Relaxed structures: Fm-3m Ag(111) on Fm-3m ZrB12(111)

13 cells of Ag(111) on 4 of ZrB12(111), with [4-1-3] along [10-1]; the film is strained by +0.4% and +0.4% in the plane and −0.1% along its normal. The learned potential PET-MAD placed the film on the substrate, for up to three pairs of terminations. DFT then relaxed up to 6 Å on each side of the interface, with the rest of the substrate held and the rest of the film rigid, and the same atoms of each slab alone.

The interface (Ag65B144Zr12), relaxed in r2SCAN+rVV10:
221
Lattice="10.4484 0 0 -5.2242 9.0486 0 0 0 35.84" pbc="T T F"
B 2.616 0.589 6.586
B 7.84 0.589 6.586
B 1.813 1.976 6.587
B 3.416 1.977 6.579
B 7.037 1.976 6.587
B 8.64 1.977 6.579
B 0.004 5.113 6.586
B 5.228 5.113 6.586
B -0.799 6.5 6.587
B 0.804 6.501 6.579
B 4.425 6.5 6.587
B 6.028 6.501 6.579
Zr 5.219 0.005 7.373
Zr 10.443 0.005 7.373
Zr 2.606 4.53 7.373
Zr 7.831 4.53 7.373
B -0.868 2.517 7.83
B 0.866 2.521 7.827
B 4.356 2.517 7.83
B 6.09 2.521 7.827
B -0.001 4.021 7.827
B 5.223 4.021 7.827
B -3.48 7.041 7.83
B -1.746 7.045 7.827
B 1.744 7.041 7.83
B 3.478 7.045 7.827
B -2.613 8.546 7.827
B 2.611 8.546 7.827
B 1.722 0.024 9.284
B 3.497 0.024 9.287
B 6.946 0.024 9.284
B 8.721 0.024 9.287
B 0.879 1.484 9.284
B 4.338 1.484 9.287
B 6.103 1.484 9.284
B 9.563 1.484 9.287
B 1.768 3.019 9.285
B 3.453 3.02 9.286
B 6.992 3.019 9.285
B 8.677 3.02 9.286
B -0.89 4.549 9.284
B 0.885 4.548 9.287
B 4.334 4.549 9.284
B 6.109 4.548 9.287
B -1.733 6.008 9.284
B 1.726 6.008 9.287
B 3.491 6.008 9.284
B 6.95 6.008 9.287
B -0.844 7.543 9.285
B 0.841 7.544 9.286
B 4.38 7.543 9.285
B 6.065 7.544 9.286
B 0 1.993 10.735
B 5.224 1.993 10.735
B -0.886 3.528 10.735
B 0.886 3.528 10.736
B 4.338 3.528 10.735
B 6.11 3.528 10.736
B -2.613 6.518 10.735
B 2.612 6.518 10.735
B -3.498 8.053 10.735
B -1.726 8.052 10.736
B 1.726 8.053 10.735
B 3.498 8.052 10.736
Zr 2.612 1.508 11.416
Zr 7.836 1.508 11.416
Zr 0 6.032 11.416
Zr 5.224 6.032 11.416
B 0 1.023 12.101
B 5.224 1.023 12.101
B -1.726 4.013 12.101
B 1.726 4.013 12.101
B 3.498 4.013 12.101
B 6.95 4.013 12.101
B -2.612 5.548 12.101
B 2.612 5.548 12.101
B -4.338 8.537 12.101
B -0.886 8.537 12.101
B 0.886 8.537 12.101
B 4.338 8.537 12.101
B 1.772 0 13.548
B 3.452 0 13.548
B 6.997 0 13.548
B 8.676 0 13.548
B -0.886 1.535 13.548
B 0.886 1.535 13.548
B 4.338 1.535 13.548
B 6.111 1.535 13.548
B -1.726 2.989 13.548
B 1.726 2.989 13.548
B 3.498 2.989 13.548
B 6.95 2.989 13.548
B -0.84 4.524 13.548
B 0.84 4.524 13.548
B 4.385 4.524 13.548
B 6.064 4.524 13.548
B -3.498 6.059 13.548
B -1.726 6.059 13.548
B 1.726 6.059 13.548
B 3.498 6.059 13.548
B -4.338 7.514 13.548
B -0.886 7.514 13.548
B 0.886 7.514 13.548
B 4.338 7.514 13.548
B 0.816 0.479 14.969
B 4.314 0.515 15.002
B 9.468 0.454 15.009
B 6.078 0.621 15.012
B 2.601 3.485 15.007
B 7.939 3.521 15.011
B 1.764 5.044 15
B 3.55 4.98 15.008
B -1.679 5.069 15.006
B 6.999 5.093 15.021
B 5.129 7.988 15.001
B 0.045 8.069 14.988
Zr 2.527 7.449 15.637
Zr 5.073 2.959 15.707
Zr 0.136 3.096 15.722
Zr -2.455 7.569 15.739
B 1.695 0.987 16.284
B 0.035 7.065 16.329
B 8.525 0.786 16.397
B 3.457 0.987 16.375
B 6.866 1.306 16.404
B 2.568 2.502 16.386
B 8.144 2.496 16.386
B 4.503 5.34 16.395
B -0.83 5.548 16.383
B 0.919 5.535 16.363
B 6.216 5.779 16.398
B 4.967 7.008 16.395
B 6.924 2.964 17.549
B 7.091 0.029 17.572
B -0.919 1.607 17.589
B 6.064 4.471 17.589
B -4.262 7.439 17.566
B 0.798 1.546 17.686
B 3.576 6.097 17.701
B 0.999 7.601 17.707
B -3.47 8.963 17.693
B 4.363 1.478 17.837
B -1.708 6.077 17.838
B 1.874 6.096 17.752
B -0.836 7.558 17.803
B -1.748 8.986 17.797
B 6.04 1.497 17.91
B 1.702 3.026 17.863
B 3.49 2.973 17.859
B -1.728 3.124 17.895
B 4.346 4.433 17.858
B -0.822 4.541 17.871
B 0.917 4.537 17.855
B -3.399 5.982 17.914
B 4.411 7.616 17.919
B 3.578 9.045 17.909
Ag 1.892 1.442 19.773
Ag 2.648 4.294 19.807
Ag 0.614 6.386 19.767
Ag 6.741 0.098 19.875
Ag 9.529 0.868 19.922
Ag 7.44 2.831 19.866
Ag 5.502 4.979 19.853
Ag -4.179 7.744 19.869
Ag 4.652 2.182 20.014
Ag -0.165 3.612 19.986
Ag -2.186 5.627 20.026
Ag 3.489 7.029 19.968
Ag -1.319 8.443 20.003
Ag 7.884 1.262 22.244
Ag 0.27 1.966 22.238
Ag 3.031 2.662 22.225
Ag 5.882 3.368 22.236
Ag 1.067 4.78 22.215
Ag 3.864 5.412 22.226
Ag 6.653 6.151 22.246
Ag 1.849 7.527 22.207
Ag 4.67 8.239 22.235
Ag -2.978 8.936 22.217
Ag 5.095 0.567 22.269
Ag -1.776 4.023 22.269
Ag -0.938 6.827 22.261
Ag 0.646 0.331 24.583
Ag 3.459 1.027 24.583
Ag 6.272 1.723 24.583
Ag -1.363 2.419 24.583
Ag 1.45 3.115 24.583
Ag 4.263 3.811 24.583
Ag 7.076 4.507 24.583
Ag -0.56 5.203 24.583
Ag 2.253 5.899 24.583
Ag 5.066 6.595 24.583
Ag -2.569 7.291 24.583
Ag 0.244 7.987 24.583
Ag 3.057 8.683 24.583
Ag 6.678 0.098 26.928
Ag 9.491 0.794 26.928
Ag 1.856 1.49 26.928
Ag 4.669 2.186 26.928
Ag 7.482 2.882 26.928
Ag -0.154 3.578 26.928
Ag 2.659 4.274 26.928
Ag 5.473 4.97 26.928
Ag -2.163 5.666 26.928
Ag 0.65 6.362 26.928
Ag 3.463 7.058 26.928
Ag -4.172 7.754 26.928
Ag -1.359 8.45 26.928
Ag 5.069 0.563 29.281
Ag 7.882 1.259 29.281
Ag 0.246 1.956 29.281
Ag 3.059 2.651 29.281
Ag 5.872 3.348 29.281
Ag -1.763 4.044 29.281
Ag 1.05 4.74 29.281
Ag 3.863 5.436 29.281
Ag 6.676 6.132 29.281
Ag -0.959 6.828 29.281
Ag 1.854 7.524 29.281
Ag 4.667 8.22 29.281
Ag -2.969 8.916 29.281

The strained slab of Fm-3m Ag(111) alone (Ag65), relaxed in r2SCAN+rVV10:
65
Lattice="10.4484 0 0 -5.2242 9.0486 0 0 0 22.4" pbc="T T F"
Ag 6.672 0.157 6.507
Ag 9.486 0.854 6.505
Ag 1.85 1.549 6.506
Ag 4.662 2.248 6.507
Ag 7.474 2.941 6.506
Ag -0.16 3.64 6.509
Ag 2.653 4.334 6.503
Ag 5.468 5.03 6.506
Ag -2.17 5.726 6.505
Ag 0.644 6.424 6.505
Ag 3.458 7.119 6.507
Ag -4.178 7.815 6.505
Ag -1.366 8.51 6.505
Ag 5.063 0.62 8.859
Ag 7.877 1.316 8.858
Ag 0.241 2.011 8.858
Ag 3.055 2.709 8.86
Ag 5.868 3.404 8.86
Ag -1.769 4.102 8.861
Ag 1.045 4.793 8.856
Ag 3.858 5.492 8.859
Ag 6.672 6.189 8.858
Ag -0.963 6.885 8.859
Ag 1.849 7.579 8.86
Ag 4.663 8.277 8.859
Ag -2.973 8.972 8.859
Ag 0.641 0.388 11.199
Ag 3.454 1.084 11.199
Ag 6.267 1.78 11.199
Ag -1.368 2.477 11.199
Ag 1.445 3.172 11.199
Ag 4.258 3.869 11.199
Ag 7.071 4.565 11.199
Ag -0.564 5.261 11.199
Ag 2.249 5.957 11.199
Ag 5.062 6.653 11.199
Ag -2.574 7.349 11.199
Ag 0.239 8.045 11.199
Ag 3.052 8.741 11.199
Ag 6.673 0.155 13.543
Ag 9.486 0.852 13.543
Ag 1.851 1.548 13.543
Ag 4.664 2.244 13.543
Ag 7.477 2.94 13.543
Ag -0.159 3.636 13.543
Ag 2.655 4.332 13.543
Ag 5.468 5.028 13.543
Ag -2.168 5.724 13.543
Ag 0.645 6.42 13.543
Ag 3.458 7.116 13.543
Ag -4.177 7.812 13.543
Ag -1.364 8.508 13.543
Ag 5.064 0.621 15.896
Ag 7.877 1.317 15.896
Ag 0.241 2.013 15.896
Ag 3.054 2.709 15.896
Ag 5.867 3.405 15.896
Ag -1.768 4.101 15.896
Ag 1.045 4.797 15.896
Ag 3.858 5.493 15.896
Ag 6.671 6.189 15.896
Ag -0.964 6.885 15.896
Ag 1.849 7.581 15.896
Ag 4.662 8.277 15.896
Ag -2.974 8.973 15.896

The interface (Ag65B144Zr12), relaxed in r2SCAN+rVV10:
221
Lattice="10.4484 0 0 -5.2242 9.0486 0 0 0 36" pbc="T T F"
B 0.62 1.372 6.561
B 5.844 1.372 6.561
B -1.135 4.42 6.571
B 4.089 4.42 6.571
B -1.993 5.896 6.561
B 3.232 5.896 6.561
B -3.747 8.944 6.571
B 1.477 8.944 6.571
B 3.256 2.884 6.827
B 8.48 2.884 6.827
B 0.643 7.408 6.827
B 5.868 7.408 6.827
B 4.1 1.421 6.864
B 9.324 1.421 6.864
B 1.528 2.794 6.852
B 6.753 2.794 6.852
B 0.542 4.482 6.891
B 5.766 4.482 6.891
B 1.488 5.946 6.864
B 6.712 5.946 6.864
B -1.084 7.318 6.852
B 4.141 7.318 6.852
B -2.07 9.007 6.891
B 3.154 9.007 6.891
B 0.066 1.998 8.17
B 5.291 1.998 8.17
B -0.847 3.58 8.16
B 4.378 3.58 8.16
B -2.546 6.522 8.17
B 2.679 6.522 8.17
B -3.459 8.104 8.16
B 1.766 8.104 8.16
B 0.879 3.52 8.287
B 6.103 3.52 8.287
B -1.733 8.044 8.287
B 3.491 8.044 8.287
Zr 2.563 1.488 9.006
Zr 7.787 1.488 9.006
Zr -0.049 6.012 9.006
Zr 5.175 6.012 9.006
B 0.014 1.029 9.578
B 5.238 1.029 9.578
B -1.711 4.023 9.573
B 1.744 4.021 9.618
B 3.513 4.023 9.573
B 6.968 4.021 9.618
B -2.598 5.554 9.578
B 2.626 5.554 9.578
B -4.323 8.547 9.573
B -0.868 8.545 9.618
B 0.901 8.547 9.573
B 4.356 8.545 9.618
B 1.772 0 11.041
B 3.452 0 11.041
B 6.997 0 11.041
B 8.676 0 11.041
B -0.886 1.535 11.041
B 0.886 1.535 11.041
B 4.338 1.535 11.041
B 6.111 1.535 11.041
B -1.726 2.989 11.041
B 1.726 2.989 11.041
B 3.498 2.989 11.041
B 6.95 2.989 11.041
B -0.84 4.524 11.041
B 0.84 4.524 11.041
B 4.385 4.524 11.041
B 6.064 4.524 11.041
B -3.498 6.059 11.041
B -1.726 6.059 11.041
B 1.726 6.059 11.041
B 3.498 6.059 11.041
B -4.338 7.514 11.041
B -0.886 7.514 11.041
B 0.886 7.514 11.041
B 4.338 7.514 11.041
B 0.886 0.512 12.488
B 4.338 0.512 12.488
B 6.11 0.512 12.488
B 9.562 0.512 12.488
B 2.612 3.501 12.488
B 7.836 3.501 12.488
B -1.726 5.036 12.488
B 1.726 5.036 12.488
B 3.498 5.036 12.488
B 6.95 5.036 12.488
B 0 8.025 12.488
B 5.224 8.025 12.488
Zr 0 3.016 13.174
Zr 5.224 3.016 13.174
Zr -2.612 7.54 13.174
Zr 2.612 7.54 13.174
B 8.727 0.993 13.849
B 6.115 5.525 13.847
B 1.727 0.993 13.855
B 3.499 0.981 13.854
B 6.958 0.99 13.852
B 2.61 2.521 13.851
B 7.847 2.527 13.859
B -0.887 5.52 13.874
B 0.892 5.515 13.869
B 4.333 5.526 13.859
B 0.002 7.051 13.875
B 5.228 7.052 13.855
B -0.848 1.504 15.298
B 0.835 1.5 15.301
B 4.385 1.499 15.291
B 6.07 1.503 15.296
B -1.732 3.046 15.319
B 1.727 3.033 15.304
B 3.492 3.03 15.289
B 6.945 3.044 15.293
B -0.888 4.502 15.336
B 0.884 4.491 15.316
B 4.327 4.491 15.288
B 6.098 4.499 15.281
B -3.463 6.023 15.308
B -1.779 6.023 15.332
B 1.757 6.023 15.344
B 3.442 6.019 15.324
B -4.343 7.565 15.299
B -0.885 7.553 15.343
B 0.881 7.564 15.326
B 4.331 7.558 15.296
B -3.502 9.019 15.295
B -1.723 9.014 15.312
B 1.719 9.023 15.303
B 3.493 9.017 15.289
B 7.841 0.506 16.744
B 1.731 1.996 16.748
B 3.471 1.992 16.737
B 6.978 2.018 16.743
B 5.205 5.044 16.733
B 2.6 0.47 16.766
B 8.736 2.018 16.771
B 0.026 5.008 16.811
B -0.91 6.517 16.819
B 6.079 6.545 16.75
B 0.865 6.571 16.819
B 4.322 6.562 16.769
Zr 5.218 9.033 17.248
Zr 5.202 0.036 17.272
Zr 2.659 4.497 17.262
Zr 7.806 4.472 17.268
B 4.38 2.543 18.004
B 6.045 2.533 18
B 5.212 3.977 17.997
B -0.792 2.483 18.086
B 0.912 2.492 18.101
B 0.081 3.961 18.133
B -3.529 7.027 18.103
B -1.842 6.99 18.133
B 1.735 7.146 18.145
B 3.458 7.126 18.073
B -2.681 8.491 18.082
B 2.607 8.589 18.099
Ag 8.95 0.636 19.924
Ag 1.33 0.989 19.917
Ag 0.042 6.023 19.927
Ag 5.447 7.415 19.928
Ag 1.839 3.728 20.026
Ag -2.871 5.609 20.03
Ag 1.094 8.751 20.03
Ag 4.083 1.847 20.115
Ag 6.827 2.575 20.105
Ag -1.038 3.457 20.144
Ag 4.84 4.596 20.12
Ag 2.791 6.41 20.141
Ag -1.682 8.22 20.14
Ag 7.313 0.954 22.393
Ag -0.353 1.632 22.354
Ag 2.432 2.27 22.396
Ag 0.424 4.418 22.416
Ag 6.018 5.832 22.398
Ag -1.563 6.5 22.418
Ag 1.234 7.172 22.417
Ag 4.031 7.906 22.365
Ag -3.582 8.566 22.357
Ag 4.526 0.246 22.454
Ag 5.256 3.014 22.485
Ag 8.02 3.771 22.459
Ag 3.22 5.038 22.458
Ag 0.034 0.005 24.763
Ag 2.847 0.701 24.763
Ag 5.66 1.397 24.763
Ag 8.473 2.093 24.763
Ag 0.838 2.789 24.763
Ag 3.651 3.485 24.763
Ag 6.464 4.181 24.763
Ag -1.171 4.877 24.763
Ag 1.642 5.573 24.763
Ag 4.455 6.269 24.763
Ag -3.181 6.965 24.763
Ag -0.368 7.661 24.763
Ag 2.445 8.357 24.763
Ag 8.879 0.468 27.107
Ag 1.244 1.164 27.107
Ag 4.057 1.86 27.107
Ag 6.87 2.556 27.107
Ag -0.766 3.252 27.107
Ag 2.048 3.948 27.107
Ag 4.861 4.644 27.107
Ag -2.775 5.34 27.107
Ag 0.038 6.036 27.107
Ag 2.851 6.732 27.107
Ag 5.664 7.428 27.107
Ag -1.971 8.124 27.107
Ag 0.842 8.82 27.107
Ag 4.457 0.237 29.46
Ag 7.27 0.933 29.46
Ag -0.366 1.629 29.46
Ag 2.447 2.325 29.46
Ag 5.26 3.021 29.46
Ag 8.073 3.717 29.46
Ag 0.438 4.413 29.46
Ag 3.251 5.11 29.46
Ag 6.064 5.806 29.46
Ag -1.571 6.502 29.46
Ag 1.242 7.198 29.46
Ag 4.055 7.894 29.46
Ag -3.581 8.59 29.46
